Relaxed structures: Fm-3m CaS(100) on C2/m As2Te3(100)

5 cells of CaS(100) on 2 of As2Te3(100), with [011] along [010]; the film is strained by +0.1% and −0.3% in the plane and +0.3% along its normal. The learned potential PET-MAD placed the film on the substrate, for up to three pairs of terminations. DFT then relaxed up to 6 Å on each side of the interface, with the rest of the substrate held and the rest of the film rigid, and the same atoms of each slab alone.

The interface (32 As, 35 Ca, 35 S and 48 Te atoms), relaxed in r2SCAN+rVV10:
150
Lattice="4.0217 0 0 0 20.045 0 0 0 61.44" pbc="T T F"
Te 2.009 5.13 6.569
Te 2.009 15.152 6.569
As 4.021 6.503 7.768
As 4.021 16.526 7.768
Te 4.013 1.828 7.983
Te 4.013 11.85 7.983
As 2.002 3.485 9.108
As 2.002 13.507 9.108
Te 2.004 8.779 9.416
Te 2.004 18.802 9.416
Te 4.019 5.363 10.133
Te 4.019 15.385 10.133
As 4.012 0.605 10.444
As 4.012 10.628 10.444
Te 2.004 2.265 11.563
Te 2.004 12.288 11.563
As 2.011 7.554 11.739
As 2.011 17.576 11.739
Te 0 8.959 12.946
Te 0 18.982 12.946
Te 0 4.615 13.938
Te 0 14.637 13.938
As 2.011 6.02 15.145
As 2.011 16.042 15.145
Te 2.011 1.298 15.32
Te 2.011 11.32 15.32
As 0 2.949 16.43
As 0 12.971 16.43
Te 0 8.182 16.699
Te 0 18.204 16.699
Te 2.011 4.8 17.487
Te 2.011 14.823 17.487
As 2.011 0.011 17.757
As 2.011 10.034 17.757
Te 0 1.662 18.866
Te 0 11.685 18.866
As 0 6.962 19.042
As 0 16.985 19.042
Te 2.011 8.367 20.249
Te 2.011 18.39 20.249
Te 2.011 4.023 21.24
Te 2.011 14.046 21.24
As 0 5.428 22.448
As 0 15.45 22.448
Te 0 0.706 22.623
Te 0 10.728 22.623
As 2.011 2.357 23.732
As 2.011 12.379 23.732
Te 2.011 7.59 24.002
Te 2.011 17.612 24.002
Te 0 4.208 24.79
Te 0 14.231 24.79
As 0 9.442 25.06
As 0 19.464 25.06
Te 2.011 1.07 26.169
Te 2.011 11.093 26.169
As 2.011 6.37 26.344
As 2.011 16.393 26.344
Te 0 7.775 27.552
Te 0 17.798 27.552
Te 0 3.431 28.543
Te 0 13.454 28.543
Te 2.006 0.163 29.833
As 2.01 4.827 29.757
As 2.01 14.845 29.767
Te 2.01 10.127 29.987
As 4.018 1.788 31
As 4.021 11.808 31.095
Te 4.018 7.024 31.311
Te 4.017 17.047 31.297
Te 2.006 3.566 32.069
Te 2.01 13.633 32.11
As 2.006 18.954 32.258
As 2.007 8.87 32.368
Te 4.017 0.506 33.453
Te 4.019 10.534 33.511
As 4.015 5.772 33.617
As 4.019 15.94 33.678
Te 2.008 17.416 34.741
Te 2.003 7.06 34.909
S 3.995 3.42 37.731
Ca 1.984 1.409 37.813
Ca 1.985 5.415 37.829
S 3.997 7.462 37.822
Ca 1.985 9.462 37.846
S 3.995 11.447 37.752
Ca 1.984 13.443 37.848
S 3.995 15.427 37.788
S 3.994 19.446 37.762
Ca 1.983 17.433 37.922
S 1.983 1.419 40.62
Ca 3.994 3.422 40.599
S 1.984 5.425 40.632
Ca 3.995 7.432 40.631
S 1.984 9.441 40.638
Ca 3.994 11.438 40.615
S 1.983 13.439 40.639
Ca 3.994 15.437 40.63
Ca 3.994 19.465 40.617
S 1.983 17.451 40.671
Ca 1.983 1.417 43.468
S 3.994 3.422 43.468
Ca 1.983 5.426 43.468
S 3.994 7.431 43.468
Ca 1.983 9.435 43.468
S 3.994 11.44 43.468
Ca 1.983 13.444 43.468
S 3.994 15.449 43.468
Ca 1.983 17.453 43.468
S 3.994 19.458 43.468
S 1.983 1.417 46.319
Ca 3.994 3.422 46.319
S 1.983 5.426 46.319
Ca 3.994 7.431 46.319
S 1.983 9.435 46.319
Ca 3.994 11.44 46.319
S 1.983 13.444 46.319
Ca 3.994 15.449 46.319
S 1.983 17.453 46.319
Ca 3.994 19.458 46.319
Ca 1.983 1.417 49.169
S 3.994 3.422 49.169
Ca 1.983 5.426 49.169
S 3.994 7.431 49.169
Ca 1.983 9.435 49.169
S 3.994 11.44 49.169
Ca 1.983 13.444 49.169
S 3.994 15.449 49.169
Ca 1.983 17.453 49.169
S 3.994 19.458 49.169
S 1.984 1.417 51.992
Ca 3.996 3.421 52.027
S 1.984 5.426 51.992
Ca 3.996 7.43 52.027
S 1.984 9.434 51.992
Ca 3.996 11.439 52.027
S 1.984 13.443 51.992
Ca 3.996 15.448 52.027
S 1.984 17.453 51.992
Ca 3.996 19.457 52.027
Ca 1.986 1.415 54.786
Ca 1.986 5.423 54.786
Ca 1.986 9.432 54.786
Ca 1.986 13.441 54.786
Ca 1.986 17.45 54.786
S 3.997 3.42 54.868
S 3.997 7.429 54.868
S 3.997 11.438 54.868
S 3.997 15.447 54.868
S 3.997 19.456 54.868

The strained slab of Fm-3m CaS(100) alone (35 Ca and 35 S atoms), relaxed in r2SCAN+rVV10:
70
Lattice="4.0217 0 0 0 20.045 0 0 0 30.24" pbc="T T F"
S 3.99 3.421 6.569
S 3.99 7.43 6.569
S 3.99 11.439 6.569
S 3.99 15.448 6.569
S 3.99 19.457 6.569
Ca 1.979 1.416 6.662
Ca 1.979 5.425 6.662
Ca 1.979 9.434 6.662
Ca 1.979 13.443 6.662
Ca 1.978 17.453 6.662
S 1.978 1.418 9.441
Ca 3.989 3.422 9.419
S 1.978 5.427 9.441
Ca 3.989 7.431 9.419
S 1.978 9.436 9.441
Ca 3.989 11.44 9.419
S 1.978 13.445 9.441
Ca 3.989 15.449 9.419
S 1.978 17.454 9.441
Ca 3.989 19.458 9.419
Ca 1.978 1.419 12.27
S 3.989 3.424 12.27
Ca 1.978 5.428 12.27
S 3.989 7.433 12.27
Ca 1.978 9.437 12.27
S 3.989 11.442 12.27
Ca 1.978 13.446 12.27
S 3.989 15.451 12.27
Ca 1.978 17.455 12.27
S 3.989 19.46 12.27
S 1.978 1.419 15.12
Ca 3.989 3.424 15.12
S 1.978 5.428 15.12
Ca 3.989 7.433 15.12
S 1.978 9.437 15.12
Ca 3.989 11.442 15.12
S 1.978 13.446 15.12
Ca 3.989 15.451 15.12
S 1.978 17.455 15.12
Ca 3.989 19.46 15.12
Ca 1.978 1.419 17.971
S 3.989 3.424 17.971
Ca 1.978 5.428 17.971
S 3.989 7.433 17.971
Ca 1.978 9.437 17.971
S 3.989 11.442 17.971
Ca 1.978 13.446 17.971
S 3.989 15.451 17.971
Ca 1.978 17.455 17.971
S 3.989 19.46 17.971
S 1.978 1.418 20.794
Ca 3.991 3.423 20.829
S 1.978 5.427 20.794
Ca 3.991 7.432 20.829
S 1.978 9.436 20.794
Ca 3.991 11.441 20.829
S 1.978 13.445 20.794
Ca 3.991 15.45 20.829
S 1.978 17.454 20.794
Ca 3.991 19.459 20.829
Ca 1.981 1.416 23.588
Ca 1.981 5.425 23.588
Ca 1.981 9.434 23.588
Ca 1.981 13.443 23.588
Ca 1.981 17.452 23.588
S 3.992 3.422 23.669
S 3.992 7.431 23.669
S 3.992 11.44 23.669
S 3.992 15.449 23.669
S 3.992 19.458 23.669
